Relaxed structures: Fm-3m MgO(100) on P63/mmc AgCoO2(10-10)

4 cells of MgO(100) on 1 of AgCoO2(10-10), with [011] along [1-210]; the film is strained by +3.4% and −3.6% in the plane and +0.1% along its normal. The learned potential PET-MAD placed the film on the substrate, for up to three pairs of terminations. DFT then relaxed up to 6 Å on each side of the interface, with the rest of the substrate held and the rest of the film rigid, and the same atoms of each slab alone.

The interface (18 Ag, 18 Co, 36 Mg and 72 O atoms), relaxed in r2SCAN+rVV10:
144
Lattice="2.8529 0 0 0 12.2422 0 0 0 53.76" pbc="T T F"
Ag 1.428 3.066 6.701
O 1.424 0.986 6.786
O 1.43 5.143 6.786
Co 2.851 0.126 7.578
Co 0.004 6.002 7.578
O 1.431 7.076 8.326
Ag 1.428 9.185 8.291
O 1.425 11.293 8.325
O 2.852 0.925 9.23
Ag 0.001 3.063 9.167
O 0.003 5.202 9.227
Co 1.428 6.153 10.017
Co 1.425 12.213 10.017
O 0.003 7.086 10.839
Ag 0.002 9.183 10.801
O 0.001 11.277 10.837
Ag 1.427 3.061 11.639
O 1.428 5.177 11.649
O 1.427 0.945 11.65
Co 0 0 12.476
Co 0 6.121 12.476
O 1.427 7.08 13.299
Ag 1.427 9.182 13.299
O 1.427 11.283 13.299
O 0 0.959 14.123
Ag 0 3.061 14.123
O 0 5.162 14.123
Co 1.427 0 14.947
Co 1.427 6.121 14.947
O 0 7.08 15.77
Ag 0 9.182 15.77
O 0 11.283 15.77
O 1.427 0.959 16.594
Ag 1.427 3.061 16.594
O 1.427 5.162 16.594
Co 0 0 17.417
Co 0 6.121 17.417
O 1.427 7.08 18.241
Ag 1.427 9.182 18.241
O 1.427 11.283 18.241
O 0 0.959 19.064
Ag 0 3.061 19.064
O 0 5.162 19.064
Co 1.427 0 19.888
Co 1.427 6.121 19.888
O 0 7.08 20.711
Ag 0 9.182 20.711
O 0 11.283 20.711
O 1.427 0.959 21.535
Ag 1.427 3.061 21.535
O 1.427 5.162 21.535
Co 0 0 22.359
Co 0 6.121 22.359
Ag 1.426 9.182 23.096
O 1.427 7.057 23.196
O 1.426 11.307 23.197
O 0 0.984 23.989
Ag 0 3.06 24.04
O 0 5.136 23.989
Co 1.427 0.062 24.836
Co 1.427 6.06 24.837
Ag 2.852 9.181 25.414
O 0 6.988 25.623
O 0 11.376 25.622
O 1.426 0.985 26.56
Ag 1.427 3.061 26.605
O 1.426 5.136 26.561
Co 0 6.193 27.292
Co 0 12.17 27.29
Ag 1.426 9.183 27.67
O 1.427 7.188 27.896
O 1.426 11.179 27.897
O 0.001 0.133 29.89
O 0.001 3.06 29.899
O 0.001 5.988 29.888
Mg 1.427 7.562 29.9
O 0.001 9.182 29.94
Mg 1.427 10.802 29.901
Mg 1.427 1.583 29.954
Mg 1.427 4.537 29.953
Mg 0.001 0.026 32.029
O 1.427 1.55 32.048
O 1.427 4.571 32.047
Mg 0.001 6.095 32.029
O 1.427 7.613 32.003
Mg 0.001 9.181 31.977
O 1.427 10.749 32.004
Mg 0.001 3.06 32.054
O 0.001 0.002 34.127
Mg 1.427 1.531 34.138
O 0.001 3.06 34.141
Mg 1.427 4.59 34.138
O 0.001 6.118 34.127
Mg 1.427 7.651 34.11
O 0.001 9.181 34.102
Mg 1.427 10.712 34.11
Mg 0.001 0 36.225
O 1.427 1.53 36.225
Mg 0.001 3.06 36.225
O 1.427 4.591 36.225
Mg 0.001 6.121 36.225
O 1.427 7.651 36.225
Mg 0.001 9.181 36.225
O 1.427 10.712 36.225
O 0.001 0 38.319
Mg 1.427 1.53 38.319
O 0.001 3.06 38.319
Mg 1.427 4.591 38.319
O 0.001 6.121 38.319
Mg 1.427 7.651 38.319
O 0.001 9.181 38.319
Mg 1.427 10.712 38.319
Mg 0.001 0 40.414
O 1.427 1.53 40.414
Mg 0.001 3.06 40.414
O 1.427 4.591 40.414
Mg 0.001 6.121 40.414
O 1.427 7.651 40.414
Mg 0.001 9.181 40.414
O 1.427 10.712 40.414
O 2.851 -0.001 42.495
Mg 1.425 1.53 42.511
O 2.851 3.06 42.495
Mg 1.425 4.59 42.511
O 2.851 6.12 42.495
Mg 1.425 7.651 42.511
O 2.851 9.181 42.495
Mg 1.425 10.711 42.511
Mg 2.851 -0.001 44.603
O 1.424 1.529 44.585
Mg 2.851 3.06 44.603
O 1.424 4.59 44.585
Mg 2.851 6.12 44.603
O 1.424 7.65 44.585
Mg 2.851 9.181 44.603
O 1.424 10.711 44.585
O 2.851 -0.001 46.705
Mg 1.424 1.529 46.688
O 2.851 3.06 46.705
Mg 1.424 4.59 46.688
O 2.851 6.12 46.705
Mg 1.424 7.65 46.688
O 2.851 9.181 46.705
Mg 1.424 10.711 46.688

The strained slab of Fm-3m MgO(100) alone (36 Mg and 36 O atoms), relaxed in r2SCAN+rVV10:
72
Lattice="2.8529 0 0 0 12.2422 0 0 0 30.24" pbc="T T F"
O 0.007 -0.001 6.705
Mg 1.434 1.53 6.746
O 0.007 3.06 6.705
Mg 1.434 4.59 6.746
O 0.007 6.121 6.705
Mg 1.434 7.651 6.746
O 0.007 9.181 6.705
Mg 1.434 10.711 6.746
Mg 0.008 -0.001 8.823
O 1.434 1.53 8.831
Mg 0.008 3.06 8.823
O 1.434 4.59 8.831
Mg 0.008 6.12 8.823
O 1.434 7.651 8.831
Mg 0.008 9.181 8.823
O 1.434 10.711 8.831
O 0.008 -0.001 10.926
Mg 1.434 1.53 10.927
O 0.008 3.06 10.926
Mg 1.434 4.59 10.927
O 0.008 6.12 10.926
Mg 1.434 7.651 10.927
O 0.008 9.181 10.926
Mg 1.434 10.711 10.927
Mg 0.008 -0.001 13.025
O 1.434 1.53 13.025
Mg 0.008 3.06 13.025
O 1.434 4.59 13.025
Mg 0.008 6.12 13.025
O 1.434 7.651 13.025
Mg 0.008 9.181 13.025
O 1.434 10.711 13.025
O 0.008 -0.001 15.12
Mg 1.434 1.53 15.12
O 0.008 3.06 15.12
Mg 1.434 4.59 15.12
O 0.008 6.12 15.12
Mg 1.434 7.651 15.12
O 0.008 9.181 15.12
Mg 1.434 10.711 15.12
Mg 0.008 -0.001 17.215
O 1.434 1.53 17.215
Mg 0.008 3.06 17.215
O 1.434 4.59 17.215
Mg 0.008 6.12 17.215
O 1.434 7.651 17.215
Mg 0.008 9.181 17.215
O 1.434 10.711 17.215
O 0.006 -0.001 19.295
Mg 1.433 1.529 19.312
O 0.006 3.059 19.295
Mg 1.433 4.59 19.312
O 0.006 6.12 19.295
Mg 1.433 7.65 19.312
O 0.006 9.181 19.295
Mg 1.433 10.711 19.312
Mg 0.005 -0.001 21.404
O 1.431 1.529 21.386
Mg 0.005 3.06 21.404
O 1.431 4.59 21.386
Mg 0.005 6.12 21.404
O 1.431 7.65 21.386
Mg 0.005 9.181 21.404
O 1.431 10.711 21.386
O 0.005 -0.001 23.505
Mg 1.431 1.529 23.489
O 0.005 3.059 23.505
Mg 1.431 4.59 23.489
O 0.005 6.12 23.505
Mg 1.431 7.65 23.489
O 0.005 9.181 23.505
Mg 1.431 10.711 23.489
